Crystal record: FrAu3S2 (P-3m1)

This crystal was modelled from FrCu3S2 (P-3m1; itself a constructed crystal) by replacing Cu by Au.

Structure relaxed by r2SCAN in our DFT code. Also run on that structure: the hybrid HSE06 (VASP). Relaxed separately: PBEsol (VASP) and the machine-learned potential PET-MAD-S 1.6.

Computing times, on virtual CPUs of a shared AMD EPYC server
Method | k-points | One run
r2SCAN (our DFT code) | 5×5×3 | 23 s on 1 CPU
PBEsol (VASP) | 5×5×3 | not given
r2SCAN+SOC (our DFT code) | 5×5×3 | 32 s on 1 CPU
TM (VASP) | 5×5×3 | not given
HSE06 (VASP) | 3×3×2 | not given
PBEsol0 (our DFT code) | 3×3×2 | 34 s on 1 CPU
PET-MAD-S 1.6 | n/a | under 1 s on 1 CPU
One run is the wall time to compute the 6-atom cell from scratch, at fixed geometry with those k-points, plus any analysis of its bands, orbitals and charges, which differs between methods.

The cell's proportions changed by 49% as it relaxed. The formation energy's elemental references include the S8 molecule.

Property | Method and value
Band gap (eV) | r2SCAN gives 2.44, HSE06 gives 2.98, PBEsol gives 1.76
Formation energy (eV/atom) | r2SCAN gives −0.568, PBEsol gives −0.435, PET-MAD-S 1.6 gives −0.560
Volume per atom (Å³) | r2SCAN gives 30.91, PBEsol gives 29.24, PET-MAD-S 1.6 gives 30.95
Mean static permittivity | PBEsol gives 8.7
Bulk modulus (GPa) | PBEsol gives 12, PET-MAD-S 1.6 gives 11
Harmonic-mean electron mass (m_e) | r2SCAN gives 0.365, PBEsol gives 0.327
Harmonic-mean hole mass (m_e) | r2SCAN gives 0.65, PBEsol gives 0.46
Long-wavelength refractive index | r2SCAN gives 2.22, PBEsol gives 2.43

In r2SCAN the gap is indirect; the valence edge is mainly Au d, Au s and S p; the conduction edge is mainly Au p and Fr s. BLYP+D4+SOC in our DFT code has no result, as it relaxes the crystal to another structure.

At 0 K, r2SCAN finds no imaginary vibration at the zone centre.

The crystal is trigonal (P-3m1). Its primitive cell in POSCAR format:
FrAu3S2
1.0
6.385 0 0
-3.1925 5.5296 0
0 0 5.2531
S Au Fr
2 3 1
Direct
0.3333 0.6667 0.2303
0.6667 0.3333 0.7697
0.5 0 0.5
0 0.5 0.5
0.5 0.5 0.5
0 0 0